Relaxed surfaces of Mn2Al5 (P63/mmc)

Miller indices refer to the conventional cell with roughly a = 7.6 Å, c = 8.1 Å. A slab's termination, or an adsorbate's site, needn't be the most stable one. Unless it was free, the lattice is the bulk crystal's, which may come from another functional.

A (0001) slab with H added as an adsorbate (80 Al, 1 H and 32 Mn atoms, net moment 2.6 μB), relaxed in RPBE with the first 57 atoms held:
113
Lattice="7.7025 0 0 0 13.3411 0 0 0 30.5955" pbc="T T F"
Al 0 0.01 5.736
Al 0 2.481 6.435
Al 2.139 12.12 6.441
Al 5.564 12.12 6.441
Al 1.939 5.562 6.543
Al 5.764 5.562 6.543
Al 3.851 8.848 6.548
Mn 0 4.522 7.737
Al 3.851 0.544 7.831
Al 2.407 3.088 7.795
Al 5.295 3.088 7.795
Al 0 7.244 7.775
Al 1.453 9.702 7.799
Al 6.25 9.702 7.799
Mn 3.851 11.037 7.755
Mn 1.346 0.792 7.934
Mn 6.357 0.792 7.934
Mn 0 11.777 7.937
Mn 3.851 5.121 8.047
Mn 2.499 7.434 8.051
Mn 5.203 7.434 8.051
Al 0 2.676 9.488
Al 1.552 5.349 9.544
Al 6.15 5.349 9.544
Al 2.3 12.007 9.499
Al 5.403 12.007 9.499
Al 3.851 9.299 9.555
Al 0 0.003 9.966
Al 3.851 6.664 10.037
Al 2.295 1.329 10.319
Al 5.407 1.329 10.319
Al 0 10.693 10.333
Al 3.851 4.013 10.351
Al 1.553 7.992 10.367
Al 6.15 7.992 10.367
Mn 0 1.587 11.986
Mn 3.851 2.217 11.997
Al 1.522 3.567 11.989
Al 6.18 3.567 11.989
Mn 2.476 5.873 12.042
Mn 5.227 5.873 12.042
Al 0 6.208 12.011
Mn 3.851 8.256 12.039
Mn 0 8.902 12.014
Al 2.328 10.239 11.997
Al 5.374 10.239 11.997
Mn 1.374 12.552 11.983
Mn 6.328 12.552 11.983
Al 3.851 12.874 11.973
Al 2.292 1.325 13.651
Al 5.411 1.325 13.651
Al 3.851 4.029 13.657
Al 1.564 7.991 13.668
Al 6.138 7.991 13.668
Al 0 10.699 13.66
Al 0 0.003 14.026
Al 3.851 6.669 14.073
Al 0 2.647 14.447
Al 3.851 9.305 14.435
Al 2.289 12.022 14.429
Al 5.414 12.022 14.429
Al 1.561 5.352 14.458
Al 6.142 5.352 14.458
Mn 1.378 0.809 16.044
Mn 6.324 0.809 16.044
Mn 0 11.754 16.034
Al 3.851 0.468 16.075
Al 2.33 3.11 16.113
Al 5.372 3.11 16.113
Mn 0 4.462 16.12
Mn 3.851 5.09 16.124
Al 0 7.145 16.148
Mn 2.479 7.456 16.127
Mn 5.223 7.456 16.127
Al 1.524 9.768 16.09
Al 6.179 9.768 16.09
Mn 3.851 11.09 16.081
Al 2.3 12.024 17.702
Al 5.402 12.024 17.702
Al 0 2.657 17.754
Al 1.566 5.348 17.799
Al 6.136 5.348 17.799
Al 3.851 9.288 17.765
Al 0 0.013 18.03
Al 3.851 6.66 18.17
Al 2.297 1.305 18.541
Al 5.406 1.305 18.541
Al 0 10.744 18.458
Al 3.851 3.982 18.643
Al 1.524 8.017 18.648
Al 6.178 8.017 18.648
Mn 0 1.519 20.046
Mn 1.34 12.55 20.01
Mn 6.363 12.55 20.009
Mn 2.496 5.856 20.188
Mn 5.206 5.856 20.188
Mn 3.851 8.198 20.176
Mn 3.852 2.055 20.348
Al 1.464 3.531 20.322
Al 6.237 3.531 20.323
Al 0 6.011 20.284
Mn 0 9.224 20.316
Al 2.414 10.31 20.319
Al 5.288 10.31 20.319
Al 3.851 12.737 20.276
Al 3.851 4.154 21.526
Al 1.622 7.879 21.455
Al 6.08 7.878 21.456
Al 1.913 1.039 21.553
Al 5.791 1.038 21.554
Al 0 11.289 21.642
Al 3.851 6.687 22.301
H 3.851 6.674 23.912

A (0001) slab with H added as an adsorbate (80 Al, 1 H and 32 Mn atoms, net moment 0.5 μB), relaxed in RPBE with the first 57 atoms held:
113
Lattice="7.7025 0 0 0 13.3411 0 0 0 30.5955" pbc="T T F"
Al 0 0.01 5.736
Al 0 2.481 6.435
Al 2.139 12.12 6.441
Al 5.564 12.12 6.441
Al 1.939 5.562 6.543
Al 5.764 5.562 6.543
Al 3.851 8.848 6.548
Mn 0 4.522 7.737
Al 3.851 0.544 7.831
Al 2.407 3.088 7.795
Al 5.295 3.088 7.795
Al 0 7.244 7.775
Al 1.453 9.702 7.799
Al 6.25 9.702 7.799
Mn 3.851 11.037 7.755
Mn 1.346 0.792 7.934
Mn 6.357 0.792 7.934
Mn 0 11.777 7.937
Mn 3.851 5.121 8.047
Mn 2.499 7.434 8.051
Mn 5.203 7.434 8.051
Al 0 2.676 9.488
Al 1.552 5.349 9.544
Al 6.15 5.349 9.544
Al 2.3 12.007 9.499
Al 5.403 12.007 9.499
Al 3.851 9.299 9.555
Al 0 0.003 9.966
Al 3.851 6.664 10.037
Al 2.295 1.329 10.319
Al 5.407 1.329 10.319
Al 0 10.693 10.333
Al 3.851 4.013 10.351
Al 1.553 7.992 10.367
Al 6.15 7.992 10.367
Mn 0 1.587 11.986
Mn 3.851 2.217 11.997
Al 1.522 3.567 11.989
Al 6.18 3.567 11.989
Mn 2.476 5.873 12.042
Mn 5.227 5.873 12.042
Al 0 6.208 12.011
Mn 3.851 8.256 12.039
Mn 0 8.902 12.014
Al 2.328 10.239 11.997
Al 5.374 10.239 11.997
Mn 1.374 12.552 11.983
Mn 6.328 12.552 11.983
Al 3.851 12.874 11.973
Al 2.292 1.325 13.651
Al 5.411 1.325 13.651
Al 3.851 4.029 13.657
Al 1.564 7.991 13.668
Al 6.138 7.991 13.668
Al 0 10.699 13.66
Al 0 0.003 14.026
Al 3.851 6.669 14.073
Al 0.001 2.643 14.438
Al 1.56 5.348 14.447
Al 6.143 5.347 14.446
Al 3.851 9.314 14.441
Al 2.288 12.024 14.43
Al 5.414 12.023 14.432
Al 3.851 0.467 16.089
Mn 1.376 0.8 16.06
Mn 6.328 0.8 16.059
Al 2.331 3.106 16.11
Al 5.377 3.104 16.107
Mn 0.001 4.452 16.097
Mn 3.857 5.083 16.106
Al 0.002 7.136 16.121
Mn 2.476 7.463 16.105
Mn 5.228 7.46 16.11
Al 1.524 9.775 16.104
Al 6.178 9.773 16.105
Mn 3.848 11.114 16.086
Mn 7.701 11.757 16.063
Al 2.3 12.019 17.741
Al 5.403 12.019 17.734
Al 0 2.66 17.751
Al 1.553 5.34 17.782
Al 6.156 5.339 17.779
Al 3.854 9.321 17.771
Al 0.001 0.006 18.067
Al 3.847 6.67 18.119
Al 2.299 1.325 18.564
Al 5.404 1.326 18.559
Al 3.848 4.003 18.609
Al 1.545 8.003 18.593
Al 6.15 8.003 18.603
Al 0.001 10.707 18.553
Mn 7.701 1.55 20.055
Mn 2.511 5.907 20.134
Mn 3.832 8.212 20.134
Mn 1.348 12.572 20.057
Mn 6.349 12.573 20.05
Mn 5.191 5.89 20.16
Al 1.429 3.61 20.298
Al 6.245 3.586 20.316
Al 0.009 6.138 20.312
Al 2.406 10.294 20.334
Al 5.282 10.302 20.3
Al 3.848 12.768 20.325
Mn 3.858 2.166 20.367
Mn 7.694 8.965 20.357
Al 1.918 1.124 21.553
Al 5.787 1.103 21.558
Al 7.688 11.154 21.558
Al 3.781 4.208 21.677
Al 1.73 7.888 21.664
Al 5.936 7.95 21.676
Al 3.828 6.674 22.361
H 2.485 7.447 23.259

A (0001) slab with H added as an adsorbate (80 Al, 1 H and 32 Mn atoms, net moment 0.1 μB), relaxed in RPBE with the first 57 atoms held:
113
Lattice="7.7025 0 0 0 13.3411 0 0 0 30.5955" pbc="T T F"
Al 0 0.01 5.736
Al 0 2.481 6.435
Al 2.139 12.12 6.441
Al 5.564 12.12 6.441
Al 1.939 5.562 6.543
Al 5.764 5.562 6.543
Al 3.851 8.848 6.548
Mn 0 4.522 7.737
Al 3.851 0.544 7.831
Al 2.407 3.088 7.795
Al 5.295 3.088 7.795
Al 0 7.244 7.775
Al 1.453 9.702 7.799
Al 6.25 9.702 7.799
Mn 3.851 11.037 7.755
Mn 1.346 0.792 7.934
Mn 6.357 0.792 7.934
Mn 0 11.777 7.937
Mn 3.851 5.121 8.047
Mn 2.499 7.434 8.051
Mn 5.203 7.434 8.051
Al 0 2.676 9.488
Al 1.552 5.349 9.544
Al 6.15 5.349 9.544
Al 2.3 12.007 9.499
Al 5.403 12.007 9.499
Al 3.851 9.299 9.555
Al 0 0.003 9.966
Al 3.851 6.664 10.037
Al 2.295 1.329 10.319
Al 5.407 1.329 10.319
Al 0 10.693 10.333
Al 3.851 4.013 10.351
Al 1.553 7.992 10.367
Al 6.15 7.992 10.367
Mn 0 1.587 11.986
Mn 3.851 2.217 11.997
Al 1.522 3.567 11.989
Al 6.18 3.567 11.989
Mn 2.476 5.873 12.042
Mn 5.227 5.873 12.042
Al 0 6.208 12.011
Mn 3.851 8.256 12.039
Mn 0 8.902 12.014
Al 2.328 10.239 11.997
Al 5.374 10.239 11.997
Mn 1.374 12.552 11.983
Mn 6.328 12.552 11.983
Al 3.851 12.874 11.973
Al 2.292 1.325 13.651
Al 5.411 1.325 13.651
Al 3.851 4.029 13.657
Al 1.564 7.991 13.668
Al 6.138 7.991 13.668
Al 0 10.699 13.66
Al 0 0.003 14.026
Al 3.851 6.669 14.073
Al 0 2.642 14.438
Al 1.559 5.347 14.446
Al 6.143 5.347 14.446
Al 3.851 9.313 14.435
Al 2.285 12.024 14.427
Al 5.417 12.024 14.427
Al 3.851 0.466 16.074
Mn 1.374 0.806 16.067
Mn 6.329 0.806 16.067
Al 2.329 3.107 16.107
Al 5.374 3.107 16.107
Mn 0 4.45 16.098
Mn 3.851 5.083 16.107
Al 0 7.139 16.117
Mn 2.475 7.464 16.111
Mn 5.227 7.464 16.111
Al 1.524 9.774 16.092
Al 6.179 9.774 16.092
Mn 3.851 11.112 16.076
Mn 0 11.754 16.057
Al 0 2.644 17.735
Al 2.289 12.018 17.709
Al 5.414 12.018 17.709
Al 1.557 5.351 17.764
Al 6.146 5.351 17.764
Al 3.851 9.319 17.757
Al 0 0.001 18.069
Al 3.851 6.672 18.122
Al 0 10.708 18.527
Al 2.293 1.312 18.556
Al 5.409 1.312 18.556
Al 3.851 4.006 18.588
Al 1.548 8.007 18.591
Al 6.155 8.007 18.591
Mn 1.356 12.549 20.033
Mn 6.346 12.549 20.033
Mn 0 1.576 20.13
Al 1.481 3.595 20.226
Al 6.221 3.595 20.226
Mn 2.503 5.888 20.154
Mn 5.199 5.888 20.154
Mn 3.851 8.225 20.157
Al 0 6.129 20.261
Mn 0 8.99 20.336
Al 2.397 10.289 20.293
Al 5.306 10.289 20.293
Al 3.851 12.731 20.259
Mn 3.851 2.164 20.353
Al 1.973 1.049 21.517
Al 5.73 1.049 21.517
Al 0 11.171 21.559
Al 3.851 4.201 21.657
Al 1.706 7.888 21.651
Al 5.996 7.888 21.651
H 0 1.801 21.772
Al 3.851 6.664 22.368

A (0001) slab with Cl added as an adsorbate (80 Al, 1 Cl and 32 Mn atoms, net moment 2.9 μB), relaxed in RPBE with the first 57 atoms held:
113
Lattice="7.7025 0 0 0 13.3411 0 0 0 30.5955" pbc="T T F"
Al 0 0.01 5.736
Al 0 2.481 6.435
Al 2.139 12.12 6.441
Al 5.564 12.12 6.441
Al 1.939 5.562 6.543
Al 5.764 5.562 6.543
Al 3.851 8.848 6.548
Mn 0 4.522 7.737
Al 3.851 0.544 7.831
Al 2.407 3.088 7.795
Al 5.295 3.088 7.795
Al 0 7.244 7.775
Al 1.453 9.702 7.799
Al 6.25 9.702 7.799
Mn 3.851 11.037 7.755
Mn 1.346 0.792 7.934
Mn 6.357 0.792 7.934
Mn 0 11.777 7.937
Mn 3.851 5.121 8.047
Mn 2.499 7.434 8.051
Mn 5.203 7.434 8.051
Al 0 2.676 9.488
Al 1.552 5.349 9.544
Al 6.15 5.349 9.544
Al 2.3 12.007 9.499
Al 5.403 12.007 9.499
Al 3.851 9.299 9.555
Al 0 0.003 9.966
Al 3.851 6.664 10.037
Al 2.295 1.329 10.319
Al 5.407 1.329 10.319
Al 0 10.693 10.333
Al 3.851 4.013 10.351
Al 1.553 7.992 10.367
Al 6.15 7.992 10.367
Mn 0 1.587 11.986
Mn 3.851 2.217 11.997
Al 1.522 3.567 11.989
Al 6.18 3.567 11.989
Mn 2.476 5.873 12.042
Mn 5.227 5.873 12.042
Al 0 6.208 12.011
Mn 3.851 8.256 12.039
Mn 0 8.902 12.014
Al 2.328 10.239 11.997
Al 5.374 10.239 11.997
Mn 1.374 12.552 11.983
Mn 6.328 12.552 11.983
Al 3.851 12.874 11.973
Al 2.292 1.325 13.651
Al 5.411 1.325 13.651
Al 3.851 4.029 13.657
Al 1.564 7.991 13.668
Al 6.138 7.991 13.668
Al 0 10.699 13.66
Al 0 0.003 14.026
Al 3.851 6.669 14.073
Al 0 2.648 14.447
Al 3.851 9.304 14.433
Al 2.289 12.023 14.428
Al 5.414 12.023 14.428
Al 1.561 5.353 14.459
Al 6.141 5.353 14.459
Mn 1.379 0.811 16.042
Mn 6.324 0.811 16.042
Mn 0 11.754 16.029
Al 3.851 0.47 16.073
Al 2.329 3.112 16.114
Al 5.373 3.112 16.114
Mn 0 4.463 16.122
Mn 3.851 5.092 16.127
Mn 2.479 7.456 16.13
Mn 5.224 7.456 16.13
Al 1.525 9.769 16.087
Al 6.178 9.769 16.087
Mn 3.851 11.088 16.079
Al 0 7.144 16.152
Al 2.302 12.024 17.699
Al 5.4 12.023 17.699
Al 0 2.658 17.756
Al 1.564 5.349 17.806
Al 6.138 5.349 17.806
Al 3.851 9.29 17.769
Al 0 0.015 18.025
Al 3.851 6.66 18.179
Al 0 10.747 18.442
Al 2.296 1.303 18.54
Al 5.407 1.303 18.539
Al 3.851 3.982 18.648
Al 1.516 8.022 18.654
Al 6.186 8.022 18.654
Mn 0 1.513 20.044
Mn 1.337 12.544 20.002
Mn 6.365 12.544 20.001
Mn 2.494 5.854 20.198
Mn 5.208 5.854 20.198
Mn 3.851 8.195 20.18
Mn 3.853 2.043 20.346
Al 1.469 3.521 20.325
Al 6.233 3.521 20.325
Al 0 5.981 20.291
Mn 0 9.274 20.317
Al 2.42 10.312 20.323
Al 5.283 10.312 20.323
Al 3.851 12.734 20.266
Al 1.599 7.88 21.429
Al 6.103 7.88 21.429
Al 3.851 4.141 21.514
Al 1.913 1.026 21.551
Al 5.791 1.025 21.553
Al 0 11.32 21.66
Al 3.851 6.689 22.244
Cl 3.847 6.681 24.417

A (0001) slab with Cl added as an adsorbate (80 Al, 1 Cl and 32 Mn atoms, net moment 0.8 μB), relaxed in RPBE with the first 57 atoms held:
113
Lattice="7.7025 0 0 0 13.3411 0 0 0 30.5955" pbc="T T F"
Al 0 0.01 5.736
Al 0 2.481 6.435
Al 2.139 12.12 6.441
Al 5.564 12.12 6.441
Al 1.939 5.562 6.543
Al 5.764 5.562 6.543
Al 3.851 8.848 6.548
Mn 0 4.522 7.737
Al 3.851 0.544 7.831
Al 2.407 3.088 7.795
Al 5.295 3.088 7.795
Al 0 7.244 7.775
Al 1.453 9.702 7.799
Al 6.25 9.702 7.799
Mn 3.851 11.037 7.755
Mn 1.346 0.792 7.934
Mn 6.357 0.792 7.934
Mn 0 11.777 7.937
Mn 3.851 5.121 8.047
Mn 2.499 7.434 8.051
Mn 5.203 7.434 8.051
Al 0 2.676 9.488
Al 1.552 5.349 9.544
Al 6.15 5.349 9.544
Al 2.3 12.007 9.499
Al 5.403 12.007 9.499
Al 3.851 9.299 9.555
Al 0 0.003 9.966
Al 3.851 6.664 10.037
Al 2.295 1.329 10.319
Al 5.407 1.329 10.319
Al 0 10.693 10.333
Al 3.851 4.013 10.351
Al 1.553 7.992 10.367
Al 6.15 7.992 10.367
Mn 0 1.587 11.986
Mn 3.851 2.217 11.997
Al 1.522 3.567 11.989
Al 6.18 3.567 11.989
Mn 2.476 5.873 12.042
Mn 5.227 5.873 12.042
Al 0 6.208 12.011
Mn 3.851 8.256 12.039
Mn 0 8.902 12.014
Al 2.328 10.239 11.997
Al 5.374 10.239 11.997
Mn 1.374 12.552 11.983
Mn 6.328 12.552 11.983
Al 3.851 12.874 11.973
Al 2.292 1.325 13.651
Al 5.411 1.325 13.651
Al 3.851 4.029 13.657
Al 1.564 7.991 13.668
Al 6.138 7.991 13.668
Al 0 10.699 13.66
Al 0 0.003 14.026
Al 3.851 6.669 14.073
Al 0.001 2.644 14.439
Al 1.561 5.349 14.448
Al 6.142 5.348 14.447
Al 3.851 9.312 14.439
Al 2.288 12.024 14.428
Al 5.414 12.023 14.43
Al 3.851 0.468 16.083
Mn 1.377 0.802 16.054
Mn 6.327 0.802 16.054
Al 2.329 3.107 16.11
Al 5.376 3.105 16.105
Mn 0.001 4.454 16.099
Mn 3.853 5.085 16.118
Al 0.001 7.136 16.119
Mn 2.477 7.462 16.115
Mn 5.226 7.46 16.119
Al 1.525 9.775 16.098
Al 6.177 9.773 16.1
Mn 3.849 11.109 16.083
Mn 0 11.755 16.055
Al 0 2.66 17.748
Al 2.3 12.022 17.73
Al 5.404 12.022 17.723
Al 1.555 5.344 17.784
Al 6.15 5.342 17.774
Al 3.852 9.315 17.767
Al 0.001 0.007 18.056
Al 3.844 6.671 18.141
Al 5.405 1.32 18.55
Al 0.002 10.717 18.527
Al 2.299 1.322 18.552
Al 3.848 3.997 18.618
Al 1.54 8.011 18.588
Al 6.151 8.003 18.602
Mn 0.004 1.544 20.048
Mn 1.348 12.574 20.043
Mn 6.348 12.57 20.039
Mn 2.503 5.905 20.169
Mn 5.212 5.869 20.157
Mn 3.821 8.221 20.168
Al 1.438 3.594 20.305
Al 6.254 3.566 20.304
Al 0.012 6.128 20.287
Mn 7.695 9.004 20.319
Al 2.397 10.306 20.326
Al 5.283 10.306 20.295
Al 3.848 12.763 20.314
Mn 3.858 2.138 20.355
Al 1.918 1.109 21.55
Al 5.792 1.093 21.553
Al 5.987 7.941 21.632
Al 7.69 11.164 21.552
Al 3.812 4.173 21.653
Al 1.67 7.914 21.658
Al 3.865 6.655 22.27
Cl 2.355 7.526 23.923

A (0001) slab (80 Al and 32 Mn atoms), relaxed in RPBE with the first 57 atoms held:
112
Lattice="7.7025 0 0 0 13.3411 0 0 0 30.5955" pbc="T T F"
Al 0 0.01 5.736
Al 0 2.481 6.435
Al 2.139 12.12 6.441
Al 5.564 12.12 6.441
Al 1.939 5.562 6.543
Al 5.764 5.562 6.543
Al 3.851 8.848 6.548
Mn 0 4.522 7.737
Al 3.851 0.544 7.831
Al 2.407 3.088 7.795
Al 5.295 3.088 7.795
Al 0 7.244 7.775
Al 1.453 9.702 7.799
Al 6.25 9.702 7.799
Mn 3.851 11.037 7.755
Mn 1.346 0.792 7.934
Mn 6.357 0.792 7.934
Mn 0 11.777 7.937
Mn 3.851 5.121 8.047
Mn 2.499 7.434 8.051
Mn 5.203 7.434 8.051
Al 0 2.676 9.488
Al 1.552 5.349 9.544
Al 6.15 5.349 9.544
Al 2.3 12.007 9.499
Al 5.403 12.007 9.499
Al 3.851 9.299 9.555
Al 0 0.003 9.966
Al 3.851 6.664 10.037
Al 2.295 1.329 10.319
Al 5.407 1.329 10.319
Al 0 10.693 10.333
Al 3.851 4.013 10.351
Al 1.553 7.992 10.367
Al 6.15 7.992 10.367
Mn 0 1.587 11.986
Mn 3.851 2.217 11.997
Al 1.522 3.567 11.989
Al 6.18 3.567 11.989
Mn 2.476 5.873 12.042
Mn 5.227 5.873 12.042
Al 0 6.208 12.011
Mn 3.851 8.256 12.039
Mn 0 8.902 12.014
Al 2.328 10.239 11.997
Al 5.374 10.239 11.997
Mn 1.374 12.552 11.983
Mn 6.328 12.552 11.983
Al 3.851 12.874 11.973
Al 2.292 1.325 13.651
Al 5.411 1.325 13.651
Al 3.851 4.029 13.657
Al 1.564 7.991 13.668
Al 6.138 7.991 13.668
Al 0 10.699 13.66
Al 0 0.003 14.026
Al 3.851 6.669 14.073
Al 0 2.643 14.438
Al 1.559 5.347 14.446
Al 6.144 5.347 14.446
Al 3.851 9.313 14.438
Al 2.287 12.023 14.429
Al 5.415 12.023 14.429
Al 3.851 0.465 16.085
Mn 1.376 0.799 16.057
Mn 6.326 0.799 16.057
Al 2.328 3.103 16.107
Al 5.374 3.103 16.107
Mn 0 4.45 16.099
Mn 3.851 5.082 16.111
Al 0 7.138 16.122
Mn 2.476 7.462 16.115
Mn 5.226 7.462 16.115
Al 1.524 9.774 16.099
Al 6.179 9.774 16.099
Mn 3.851 11.111 16.082
Mn 0 11.754 16.059
Al 0 2.655 17.746
Al 2.298 12.019 17.728
Al 5.404 12.019 17.728
Al 1.554 5.341 17.776
Al 6.148 5.341 17.776
Al 3.851 9.318 17.762
Al 0 0.004 18.06
Al 3.851 6.665 18.129
Al 0 10.71 18.542
Al 2.298 1.319 18.553
Al 5.404 1.319 18.553
Al 3.851 3.994 18.605
Al 1.55 8.003 18.596
Al 6.152 8.003 18.596
Mn 1.353 12.574 20.045
Mn 6.35 12.574 20.045
Mn 0 1.543 20.051
Mn 2.505 5.874 20.161
Mn 5.197 5.874 20.161
Mn 3.851 8.229 20.162
Al 1.445 3.578 20.301
Al 6.258 3.578 20.301
Al 0 6.12 20.262
Mn 0 8.969 20.34
Al 2.397 10.305 20.297
Al 5.305 10.305 20.297
Al 3.851 12.764 20.321
Mn 3.851 2.149 20.359
Al 0 11.158 21.545
Al 1.916 1.105 21.554
Al 5.787 1.105 21.554
Al 3.851 4.187 21.665
Al 1.71 7.886 21.654
Al 5.992 7.886 21.654
Al 3.851 6.658 22.359
